Relaxed structures from a DFT study of P on As's site at the coherent twin boundary on (111) in BAs (F-43m); a rotation twin

They can include metastable forms, forms that only their symmetry keeps from distorting, and reference structures, such as a clean host or a free molecule. Many lattices were held, and may come from another functional. Learned potentials proposed many of the starting structures, and made any amorphous part.

A periodic cell with the fault and a point defect at one site (143 As, 144 B and 1 P atoms), relaxed in r2SCAN:
288
Lattice="10.1538 -5.8623 0 0 11.7246 0 0 0 33.2042" pbc="T T T"
As 5.078 -2.932 2.057
As 8.462 -2.932 2.057
As 0 0 2.056
As 3.384 0 2.057
As 6.769 0 2.055
As 1.692 2.931 2.057
As 5.075 2.93 2.058
As 8.461 2.932 2.057
As 0 5.864 2.058
As 3.384 5.862 2.055
As 6.769 5.862 2.057
As 1.692 8.794 2.057
B 1.692 -0.977 2.748
B 5.077 -0.977 2.747
B 8.461 -0.977 2.747
B 0 1.953 2.748
B 6.769 1.954 2.747
B 1.692 4.886 2.747
B 5.076 4.885 2.747
B 8.462 4.886 2.748
B 3.385 7.816 2.747
B 6.771 -3.909 2.751
B 3.382 1.953 2.751
B 0 7.819 2.751
As 6.772 -3.91 4.825
As 1.691 -0.976 4.821
As 5.077 -0.977 4.819
As 8.461 -0.976 4.819
As 0 1.954 4.822
As 3.381 1.952 4.825
As 6.768 1.954 4.819
As 1.692 4.886 4.819
As 5.076 4.885 4.819
As 8.462 4.886 4.822
As 0 7.821 4.825
As 3.385 7.817 4.819
B 8.468 -4.889 5.52
B 3.385 -1.954 5.509
B 6.77 -1.954 5.51
B 1.686 0.974 5.52
B 5.076 0.977 5.51
B 8.461 0.978 5.51
B 0 3.909 5.509
B 3.384 3.908 5.51
B 6.769 3.908 5.509
B 1.693 6.841 5.51
B 5.077 6.839 5.51
B 0 9.778 5.52
As 8.468 -4.889 7.597
As 3.384 -1.954 7.579
As 6.77 -1.954 7.581
As 1.685 0.974 7.597
As 5.076 0.977 7.581
As 8.461 0.978 7.581
As 0 3.909 7.579
As 3.383 3.909 7.581
As 6.768 3.908 7.579
As 1.692 6.841 7.581
As 5.077 6.839 7.581
As 0 9.779 7.597
B 5.077 -2.931 8.27
B 8.463 -2.93 8.271
B 3.384 -0.001 8.271
B 6.769 0.001 8.271
B 1.691 2.932 8.271
B 5.076 2.931 8.271
B 8.46 2.933 8.271
B 0 5.864 8.271
B 3.385 5.863 8.271
B 6.77 5.861 8.271
B 1.693 8.795 8.271
B 0 0 8.353
As 5.079 -2.932 10.363
As 8.475 -2.944 10.362
P 0 0.001 10.368
As 3.366 -0.004 10.362
As 6.769 0.001 10.363
As 1.678 2.918 10.362
As 5.074 2.93 10.363
As 8.466 2.95 10.362
As 0 5.866 10.363
As 3.384 5.863 10.363
As 6.787 5.858 10.362
As 1.687 8.812 10.362
B 8.528 -4.923 11.035
B 1.625 0.939 11.035
B 0 9.848 11.035
B 3.386 -1.955 11.058
B 6.777 -1.962 11.058
B 5.065 0.975 11.058
B 8.465 0.989 11.059
B -0.001 3.911 11.058
B 3.376 3.9 11.058
B 6.767 3.908 11.059
B 5.088 6.837 11.058
B 1.688 6.851 11.058
As 8.472 -4.891 13.116
As 3.384 -1.953 13.127
As 6.771 -1.955 13.125
As 1.681 0.971 13.116
As 5.074 0.976 13.125
As 8.461 0.98 13.126
As 0 3.909 13.127
As 3.382 3.907 13.125
As 6.769 3.909 13.127
As 1.692 6.842 13.125
As 5.079 6.839 13.125
As 0 9.784 13.116
B 6.775 -3.911 13.807
B 1.691 -0.976 13.819
B 5.077 -0.978 13.816
B 8.462 -0.975 13.816
B -0.001 1.953 13.819
B 3.378 1.951 13.807
B 6.767 1.955 13.816
B 1.691 4.887 13.816
B 5.076 4.885 13.816
B 8.462 4.886 13.819
B 0 7.824 13.807
B 3.386 7.817 13.816
As 6.773 -3.91 15.884
As 1.692 -0.977 15.89
As 5.077 -0.977 15.889
As 8.461 -0.976 15.889
As -0.001 1.954 15.89
As 3.38 1.952 15.884
As 6.768 1.954 15.889
As 1.692 4.887 15.889
As 5.076 4.885 15.889
As 8.461 4.886 15.89
As -0.001 7.821 15.884
As 3.385 7.817 15.889
B 5.079 -2.932 16.577
B 8.461 -2.931 16.58
B -0.001 0 16.581
B 3.384 0 16.58
B 6.769 0 16.58
B 1.691 2.932 16.579
B 5.074 2.93 16.577
B 8.46 2.932 16.579
B -0.001 5.865 16.577
B 3.384 5.863 16.58
B 6.769 5.862 16.58
B 1.692 8.794 16.58
As 5.078 -2.932 18.651
As 8.461 -2.931 18.653
As 0 0 18.654
As 3.384 0 18.653
As 6.769 0 18.653
As 1.692 2.932 18.653
As 5.075 2.931 18.651
As 8.461 2.931 18.653
As 0 5.864 18.652
As 3.384 5.863 18.653
As 6.769 5.863 18.653
As 1.692 8.794 18.653
B 8.461 -4.885 19.345
B 3.385 -1.954 19.343
B 6.769 -1.954 19.344
B 1.692 0.977 19.344
B 5.076 0.977 19.344
B 8.461 0.978 19.344
B -0.001 3.909 19.343
B 3.384 3.908 19.344
B 6.768 3.908 19.343
B 1.692 6.84 19.344
B 5.077 6.839 19.344
B -0.001 9.771 19.344
As 8.461 -4.885 21.418
As 3.384 -1.954 21.416
As 6.769 -1.954 21.417
As 1.692 0.977 21.417
As 5.076 0.977 21.418
As 8.461 0.977 21.417
As 0 3.909 21.416
As 3.384 3.908 21.417
As 6.768 3.908 21.417
As 1.692 6.84 21.418
As 5.077 6.84 21.417
As -0.001 9.771 21.417
B 6.769 -3.908 22.109
B 1.692 -0.977 22.108
B 5.076 -0.977 22.108
B 8.461 -0.977 22.108
B -0.001 1.954 22.108
B 3.384 1.954 22.109
B 6.769 1.954 22.108
B 1.692 4.885 22.108
B 5.076 4.885 22.108
B 8.461 4.885 22.108
B -0.001 7.817 22.109
B 3.384 7.817 22.108
As 6.769 -3.908 24.181
As 1.692 -0.977 24.18
As 5.077 -0.977 24.18
As 8.461 -0.977 24.18
As 0 1.954 24.18
As 3.384 1.954 24.181
As 6.769 1.954 24.18
As 1.692 4.885 24.18
As 5.077 4.885 24.18
As 8.461 4.885 24.18
As 0 7.816 24.181
As 3.384 7.816 24.18
B 5.076 -2.931 24.873
B 8.461 -2.931 24.872
B 0 0 24.872
B 3.384 0 24.872
B 6.769 0 24.872
B 1.692 2.931 24.873
B 5.077 2.931 24.872
B 8.461 2.931 24.873
B -0.001 5.862 24.872
B 3.384 5.862 24.872
B 6.769 5.862 24.872
B 1.692 8.793 24.873
As 5.076 -2.932 26.967
As 8.461 -2.932 26.967
As -0.001 -0.001 26.967
As 3.384 -0.001 26.967
As 6.769 -0.001 26.967
As 1.692 2.93 26.967
As 5.077 2.93 26.967
As 8.461 2.931 26.967
As 0 5.862 26.967
As 3.384 5.862 26.967
As 6.769 5.862 26.967
As 1.692 8.793 26.967
B 6.769 -3.909 27.663
B 1.692 -0.978 27.663
B 5.077 -0.978 27.663
B 8.461 -0.978 27.663
B 0 1.954 27.663
B 3.384 1.954 27.663
B 6.769 1.954 27.663
B 1.692 4.885 27.663
B 5.077 4.885 27.663
B 8.461 4.885 27.663
B 0 7.816 27.663
B 3.384 7.816 27.663
As 6.769 -3.909 29.732
As 1.692 -0.978 29.733
As 5.077 -0.978 29.733
As 8.461 -0.978 29.733
As 0 1.954 29.733
As 3.384 1.953 29.732
As 6.769 1.954 29.733
As 1.692 4.885 29.733
As 5.077 4.885 29.733
As 8.461 4.885 29.733
As 0 7.816 29.732
As 3.384 7.816 29.733
B 8.461 -4.886 30.423
B 3.385 -1.955 30.424
B 6.769 -1.955 30.423
B 1.692 0.977 30.423
B 5.077 0.977 30.423
B 8.462 0.977 30.423
B 0 3.908 30.424
B 3.384 3.908 30.423
B 6.769 3.908 30.424
B 1.692 6.839 30.423
B 5.077 6.839 30.423
B 0 9.77 30.423
As 8.461 -4.886 32.496
As 3.385 -1.955 32.497
As 6.769 -1.955 32.496
As 1.692 0.977 32.496
As 5.077 0.977 32.496
As 8.461 0.977 32.496
As 0 3.908 32.497
As 3.384 3.908 32.496
As 6.769 3.908 32.497
As 1.692 6.839 32.496
As 5.077 6.839 32.496
As 0 9.77 32.496
B 5.078 -2.932 33.188
B 8.462 -2.932 33.188
B 0 0 33.187
B 3.384 0 33.188
B 6.769 0 33.187
B 1.692 2.931 33.188
B 5.076 2.93 33.188
B 8.462 2.931 33.188
B 0 5.863 33.188
B 3.385 5.862 33.187
B 6.769 5.862 33.188
B 1.692 8.793 33.188

A periodic cell with the fault and a point defect at one site (143 As, 144 B and 1 P atoms), relaxed in r2SCAN:
288
Lattice="10.1538 -5.8623 0 0 11.7246 0 0 0 33.2042" pbc="T T T"
As 5.077 -2.931 2.055
As 8.465 -2.933 2.063
As 0.001 0 2.058
As 3.383 0 2.058
As 6.769 -0.001 2.056
As 1.692 2.93 2.058
As 5.073 2.929 2.063
As 8.461 2.931 2.055
As 0 5.863 2.056
As 3.384 5.863 2.056
As 6.769 5.862 2.056
As 1.692 8.798 2.062
B 6.769 -3.909 2.747
B 5.076 -0.977 2.746
B 8.462 -0.977 2.747
B 6.769 1.954 2.747
B 1.692 4.885 2.746
B 5.076 4.885 2.747
B 8.462 4.885 2.746
B 0 7.817 2.747
B 3.385 7.817 2.747
B 1.692 -0.969 2.757
B 3.378 1.95 2.757
B 0.007 1.95 2.757
As 6.768 -3.908 4.818
As 1.692 -0.969 4.835
As 5.075 -0.976 4.818
As 8.461 -0.977 4.818
As 0.007 1.95 4.835
As 3.377 1.95 4.835
As 6.769 1.954 4.818
As 1.692 4.884 4.818
As 5.077 4.885 4.818
As 8.462 4.886 4.817
As 0 7.816 4.818
As 3.384 7.817 4.819
B 8.462 -4.883 5.508
B 6.768 -1.953 5.507
B 10.152 -1.955 5.508
B 5.076 0.979 5.508
B 8.461 0.977 5.508
B 3.386 3.908 5.508
B 6.77 3.909 5.507
B 1.692 6.838 5.507
B 5.077 6.84 5.508
B 0.001 9.77 5.508
B 3.383 9.77 5.508
B 1.692 0.977 5.591
As 8.478 -4.881 7.575
As 6.766 -1.953 7.577
As 3.372 -1.94 7.575
P 1.692 0.977 7.58
As 5.059 0.981 7.576
As 8.461 0.978 7.578
As 0.005 3.892 7.575
As 3.378 3.891 7.575
As 6.771 3.91 7.577
As 1.692 6.837 7.577
As 5.076 6.84 7.578
As 0.011 9.785 7.575
B 0.065 0.039 8.242
B 3.318 0.039 8.242
B 1.692 2.855 8.242
B 5.069 -2.922 8.269
B 8.46 -2.93 8.266
B 6.757 0.002 8.269
B 5.078 2.933 8.267
B 8.469 2.941 8.269
B 0.004 5.852 8.269
B 3.38 5.852 8.269
B 6.78 5.864 8.269
B 1.692 8.792 8.266
As 0.012 0.008 10.35
As 3.372 0.008 10.35
As 1.692 2.918 10.349
As 5.075 -2.928 10.361
As 8.46 -2.93 10.359
As 6.766 0.001 10.361
As 5.078 2.932 10.36
As 8.463 2.934 10.361
As 0 5.86 10.361
As 3.383 5.86 10.361
As 6.772 5.864 10.361
As 1.692 8.793 10.359
B 8.466 -4.885 11.051
B 6.768 -1.953 11.057
B 3.381 -1.949 11.05
B 1.692 0.978 11.068
B 5.071 0.978 11.051
B 8.461 0.977 11.055
B 0.002 3.905 11.051
B 3.381 3.904 11.051
B 6.77 3.909 11.057
B 1.692 6.839 11.056
B 5.076 6.84 11.055
B 0.002 9.776 11.051
As 8.464 -4.885 13.122
As 3.383 -1.951 13.122
As 6.769 -1.954 13.125
As 1.692 0.978 13.132
As 5.074 0.977 13.123
As 8.461 0.977 13.124
As 0.002 3.907 13.122
As 3.382 3.906 13.123
As 6.769 3.908 13.125
As 1.692 6.84 13.125
As 5.076 6.84 13.124
As 0 9.774 13.123
B 6.77 -3.909 13.814
B 1.692 -0.976 13.818
B 5.076 -0.977 13.815
B 8.462 -0.978 13.814
B -0.001 1.955 13.819
B 3.384 1.954 13.818
B 6.768 1.954 13.814
B 1.692 4.886 13.815
B 5.075 4.885 13.814
B 8.461 4.886 13.815
B 0 7.818 13.814
B 3.384 7.818 13.814
As 6.77 -3.908 15.888
As 1.692 -0.977 15.89
As 5.076 -0.976 15.888
As 8.462 -0.977 15.887
As -0.001 1.955 15.891
As 3.385 1.955 15.89
As 6.768 1.954 15.888
As 1.692 4.886 15.888
As 5.076 4.886 15.888
As 8.462 4.886 15.888
As 0 7.818 15.888
As 3.384 7.818 15.887
B 5.077 -2.931 16.579
B 8.461 -2.93 16.581
B 0 0 16.581
B 3.384 0 16.581
B 6.769 0 16.579
B 1.692 2.932 16.581
B 5.077 2.932 16.581
B 8.461 2.931 16.579
B 0 5.863 16.579
B 3.384 5.863 16.579
B 6.769 5.862 16.579
B 1.692 8.794 16.581
As 5.077 -2.931 18.653
As 8.461 -2.931 18.654
As 0 0 18.654
As 3.385 0 18.654
As 6.769 0 18.653
As 1.692 2.932 18.654
As 5.077 2.932 18.654
As 8.461 2.932 18.652
As 0 5.863 18.653
As 3.384 5.863 18.653
As 6.769 5.863 18.653
As 1.692 8.794 18.654
B 8.461 -4.885 19.345
B 3.385 -1.954 19.345
B 6.769 -1.954 19.345
B 1.692 0.978 19.345
B 5.077 0.978 19.345
B 8.461 0.978 19.344
B 0 3.909 19.344
B 3.384 3.909 19.345
B 6.769 3.909 19.345
B 1.692 6.84 19.345
B 5.077 6.84 19.344
B 0 9.771 19.344
As 8.461 -4.885 21.418
As 3.385 -1.954 21.418
As 6.769 -1.954 21.418
As 1.693 0.977 21.418
As 5.077 0.977 21.418
As 8.462 0.977 21.418
As 0 3.909 21.418
As 3.385 3.909 21.418
As 6.769 3.909 21.418
As 1.692 6.839 21.418
As 5.077 6.84 21.418
As 0 9.771 21.418
B 6.769 -3.908 22.109
B 1.692 -0.977 22.109
B 5.077 -0.977 22.109
B 8.461 -0.977 22.109
B 0 1.954 22.109
B 3.385 1.954 22.109
B 6.769 1.954 22.109
B 1.692 4.885 22.109
B 5.077 4.886 22.109
B 8.462 4.885 22.109
B 0 7.817 22.109
B 3.385 7.816 22.109
As 6.769 -3.908 24.181
As 1.693 -0.977 24.181
As 5.077 -0.977 24.181
As 8.462 -0.977 24.181
As 0 1.954 24.181
As 3.385 1.954 24.181
As 6.77 1.954 24.181
As 1.693 4.885 24.181
As 5.077 4.885 24.181
As 8.462 4.885 24.181
As 0 7.816 24.181
As 3.385 7.816 24.181
B 5.077 -2.931 24.874
B 8.462 -2.931 24.873
B 0 0 24.873
B 3.385 0 24.873
B 6.769 0 24.873
B 1.692 2.931 24.873
B 5.077 2.931 24.873
B 8.462 2.931 24.874
B 0 5.862 24.873
B 3.385 5.862 24.873
B 6.769 5.862 24.873
B 1.692 8.793 24.873
As 5.077 -2.932 26.968
As 8.462 -2.932 26.967
As 0 -0.001 26.968
As 3.385 -0.001 26.968
As 6.769 -0.001 26.968
As 1.693 2.931 26.968
As 5.077 2.931 26.967
As 8.462 2.931 26.968
As 0 5.862 26.968
As 3.385 5.862 26.968
As 6.77 5.862 26.968
As 1.693 8.793 26.968
B 6.77 -3.909 27.664
B 1.693 -0.978 27.664
B 5.077 -0.978 27.665
B 8.462 -0.978 27.664
B 0 1.954 27.664
B 3.385 1.954 27.664
B 6.77 1.954 27.664
B 1.693 4.885 27.664
B 5.077 4.885 27.664
B 8.462 4.885 27.665
B 0.001 7.816 27.664
B 3.385 7.816 27.664
As 6.77 -3.909 29.734
As 1.693 -0.977 29.733
As 5.078 -0.978 29.735
As 8.462 -0.978 29.733
As 0 1.953 29.733
As 3.385 1.953 29.733
As 6.769 1.953 29.734
As 1.693 4.885 29.734
As 5.077 4.884 29.733
As 8.461 4.884 29.735
As 0 7.816 29.734
As 3.385 7.816 29.734
B 8.462 -4.886 30.425
B 3.385 -1.954 30.424
B 6.771 -1.955 30.425
B 1.693 0.977 30.424
B 5.077 0.977 30.425
B 8.462 0.976 30.424
B 0.001 3.907 30.424
B 3.385 3.907 30.424
B 6.769 3.907 30.425
B 1.693 6.84 30.425
B 5.078 6.839 30.424
B 0.001 9.77 30.424
As 8.462 -4.886 32.498
As 3.385 -1.954 32.497
As 6.771 -1.955 32.499
As 1.692 0.977 32.497
As 5.077 0.977 32.498
As 8.462 0.977 32.497
As 0.001 3.907 32.497
As 3.384 3.908 32.497
As 6.768 3.907 32.499
As 1.692 6.841 32.499
As 5.077 6.839 32.497
As 0 9.771 32.497
B 5.077 -2.931 33.187
B 8.464 -2.933 33.192
B 0.001 0 33.189
B 3.384 0 33.189
B 6.77 0 33.188
B 1.693 2.93 33.189
B 5.075 2.93 33.192
B 8.462 2.931 33.187
B 0 5.862 33.188
B 3.385 5.862 33.188
B 6.769 5.862 33.188
B 1.693 8.796 33.192

A periodic cell with the fault and a point defect at one site (143 As, 144 B and 1 P atoms), relaxed in r2SCAN:
288
Lattice="10.1538 -5.8623 0 0 11.7246 0 0 0 33.2042" pbc="T T T"
As 5.077 -2.931 2.056
As 8.462 -2.931 2.055
As 0 0 2.055
As 3.385 0 2.055
As 6.769 0 2.056
As 1.692 2.931 2.055
As 5.077 2.931 2.055
As 8.461 2.931 2.056
As 0 5.862 2.056
As 3.384 5.863 2.056
As 6.769 5.862 2.056
As 1.692 8.794 2.055
B 6.77 -3.909 2.747
B 1.692 -0.977 2.747
B 5.077 -0.977 2.747
B 8.462 -0.977 2.747
B 0 1.954 2.747
B 3.385 1.954 2.747
B 6.769 1.954 2.747
B 1.692 4.885 2.747
B 5.076 4.885 2.747
B 8.462 4.885 2.747
B 0 7.817 2.747
B 3.385 7.817 2.747
As 6.77 -3.909 4.82
As 1.692 -0.977 4.82
As 5.077 -0.977 4.82
As 8.462 -0.978 4.82
As 0 1.954 4.82
As 3.384 1.954 4.82
As 6.769 1.954 4.82
As 1.692 4.885 4.82
As 5.076 4.885 4.82
As 8.462 4.885 4.82
As 0 7.817 4.82
As 3.385 7.818 4.82
B 8.463 -4.886 5.512
B 3.385 -1.952 5.512
B 6.77 -1.954 5.51
B 1.693 0.977 5.511
B 5.076 0.977 5.512
B 8.462 0.977 5.51
B 0.002 3.907 5.512
B 3.384 3.907 5.512
B 6.769 3.908 5.51
B 1.693 6.84 5.51
B 5.077 6.839 5.51
B 0 9.772 5.512
As 8.464 -4.885 7.585
As 3.384 -1.952 7.585
As 6.769 -1.954 7.581
As 1.692 0.977 7.583
As 5.075 0.977 7.585
As 8.462 0.977 7.581
As 0.002 3.906 7.585
As 3.383 3.906 7.585
As 6.77 3.908 7.581
As 1.692 6.839 7.581
As 5.077 6.84 7.581
As 0.001 9.773 7.585
B 5.077 -2.93 8.273
B 8.462 -2.931 8.274
B 0.006 0.003 8.283
B 3.379 0.004 8.283
B 6.769 0 8.273
B 1.693 2.925 8.283
B 5.078 2.931 8.274
B 8.462 2.932 8.273
B 0.001 5.862 8.273
B 3.385 5.862 8.273
B 6.77 5.863 8.273
B 1.693 8.793 8.274
As 5.078 -2.931 10.366
As 8.463 -2.932 10.367
As 0.007 0.004 10.383
As 3.378 0.004 10.382
As 6.77 0 10.366
As 1.692 2.924 10.383
As 5.076 2.931 10.367
As 8.461 2.931 10.366
As 0.001 5.863 10.366
As 3.384 5.863 10.366
As 6.77 5.862 10.366
As 1.693 8.795 10.367
B 3.386 -1.953 11.062
B 6.77 -1.955 11.061
B 1.692 0.977 11.14
B 5.077 0.975 11.061
B 8.462 0.977 11.06
B 0.001 3.909 11.062
B 3.383 3.909 11.061
B 6.768 3.908 11.061
B 10.152 3.909 11.062
B 1.692 6.841 11.061
B 5.077 6.839 11.06
B 8.462 6.838 11.062
As 8.479 -4.889 13.127
As 6.772 -1.955 13.129
As 3.379 -1.937 13.127
P 1.692 0.977 13.128
As 5.059 0.973 13.127
As 8.461 0.977 13.128
As 0.012 3.895 13.127
As 3.373 3.895 13.127
As 6.767 3.907 13.129
As 1.692 6.842 13.129
As 5.077 6.839 13.128
As 0.005 9.787 13.127
B 6.78 -3.91 13.818
B 5.078 -0.978 13.817
B 8.469 -0.985 13.818
B 1.692 -0.901 13.792
B 0.066 1.916 13.792
B 3.318 1.916 13.792
B 6.758 1.952 13.818
B 1.692 4.887 13.817
B 5.069 4.877 13.818
B 8.46 4.884 13.817
B 0.003 7.827 13.818
B 3.381 7.827 13.818
As 6.771 -3.909 15.889
As 1.692 -0.963 15.877
As 5.076 -0.977 15.89
As 8.463 -0.978 15.889
As 0.012 1.947 15.877
As 3.372 1.947 15.877
As 6.767 1.953 15.889
As 1.692 4.884 15.889
As 5.075 4.884 15.888
As 8.462 4.885 15.89
As 0 7.818 15.888
As 3.384 7.818 15.888
B 5.077 -2.931 16.579
B 8.468 -2.936 16.57
B 0.001 0 16.581
B 3.383 0 16.581
B 6.769 -0.001 16.579
B 1.692 2.929 16.581
B 5.07 2.927 16.57
B 8.46 2.931 16.579
B 0 5.863 16.579
B 3.383 5.863 16.579
B 6.768 5.861 16.579
B 1.692 8.801 16.57
As 8.465 -2.934 18.647
As 5.072 2.928 18.647
As 1.692 8.798 18.647
As 5.077 -2.932 18.652
As 0 0 18.653
As 3.384 0 18.653
As 6.769 -0.001 18.652
As 1.692 2.931 18.653
As 8.46 2.931 18.652
As -0.001 5.863 18.652
As 3.384 5.863 18.652
As 6.768 5.862 18.652
B 8.461 -4.886 19.343
B 3.384 -1.954 19.343
B 6.771 -1.956 19.34
B 1.692 0.977 19.345
B 5.076 0.976 19.343
B 8.461 0.977 19.343
B 0 3.908 19.343
B 3.383 3.908 19.343
B 6.766 3.906 19.34
B 10.153 3.908 19.343
B 1.691 6.842 19.34
B 5.076 6.839 19.343
As 8.461 -4.886 21.416
As 3.384 -1.955 21.416
As 6.77 -1.955 21.415
As 1.692 0.977 21.417
As 5.076 0.977 21.416
As 8.461 0.977 21.416
As -0.001 3.908 21.416
As 3.384 3.908 21.416
As 6.767 3.907 21.415
As 1.692 6.841 21.414
As 5.076 6.839 21.416
As -0.001 9.77 21.416
B 6.769 -3.909 22.107
B 1.691 -0.978 22.107
B 5.077 -0.978 22.106
B 8.461 -0.978 22.107
B -0.001 1.954 22.107
B 3.384 1.954 22.107
B 6.768 1.954 22.107
B 1.691 4.886 22.106
B 5.076 4.885 22.107
B 8.46 4.884 22.106
B -0.001 7.816 22.107
B 3.384 7.816 22.107
As 6.769 -3.909 24.179
As 1.692 -0.977 24.179
As 5.077 -0.978 24.178
As 8.461 -0.977 24.179
As -0.001 1.954 24.179
As 3.384 1.954 24.179
As 6.769 1.954 24.179
As 1.692 4.885 24.178
As 5.076 4.885 24.179
As 8.46 4.885 24.178
As -0.001 7.816 24.179
As 3.384 7.816 24.179
B 5.076 -2.932 24.871
B 8.461 -2.932 24.871
B 3.384 -0.001 24.871
B 6.768 0 24.871
B 1.692 2.931 24.871
B 5.076 2.931 24.871
B 8.461 2.931 24.871
B -0.001 5.862 24.871
B 3.384 5.862 24.871
B 6.768 5.862 24.871
B 10.153 5.862 24.871
B 1.692 8.793 24.871
As 5.076 -2.932 26.965
As 8.461 -2.932 26.966
As -0.001 0 26.966
As 3.384 0 26.965
As 6.768 0 26.966
As 1.692 2.931 26.965
As 5.076 2.931 26.966
As 8.461 2.931 26.966
As -0.001 5.862 26.965
As 3.384 5.862 26.965
As 6.768 5.862 26.965
As 1.692 8.793 26.966
B 6.769 -3.909 27.662
B 1.692 -0.977 27.662
B 5.076 -0.977 27.662
B 8.461 -0.977 27.662
B -0.001 1.954 27.662
B 3.384 1.954 27.662
B 6.769 1.954 27.662
B 1.692 4.885 27.662
B 5.076 4.885 27.662
B 8.461 4.885 27.662
B -0.001 7.816 27.662
B 3.384 7.816 27.662
As 6.769 -3.909 29.731
As 1.692 -0.977 29.731
As 5.076 -0.977 29.731
As 8.461 -0.977 29.732
As -0.001 1.954 29.731
As 3.384 1.954 29.731
As 6.769 1.954 29.731
As 1.692 4.885 29.731
As 5.076 4.885 29.731
As 8.461 4.885 29.731
As -0.001 7.816 29.731
As 3.384 7.816 29.731
B 8.461 -4.886 30.422
B 3.384 -1.954 30.422
B 6.769 -1.954 30.422
B 1.692 0.977 30.422
B 5.077 0.977 30.422
B 8.461 0.977 30.422
B 0 3.908 30.422
B 3.384 3.908 30.422
B 6.769 3.908 30.422
B 1.692 6.839 30.422
B 5.076 6.839 30.422
B 0 9.77 30.422
As 8.461 -4.885 32.495
As 3.384 -1.954 32.495
As 6.769 -1.954 32.495
As 1.692 0.977 32.495
As 5.077 0.977 32.495
As 8.461 0.977 32.495
As 0 3.908 32.495
As 3.384 3.908 32.495
As 6.769 3.908 32.495
As 1.692 6.839 32.495
As 5.077 6.839 32.495
As 0 9.77 32.495
B 5.077 -2.931 33.187
B 8.461 -2.931 33.186
B 0 0 33.186
B 3.384 0 33.186
B 6.769 0 33.187
B 1.692 2.931 33.186
B 5.077 2.931 33.186
B 8.461 2.931 33.187
B 0 5.862 33.187
B 3.384 5.862 33.187
B 6.769 5.862 33.187
B 1.692 8.793 33.186
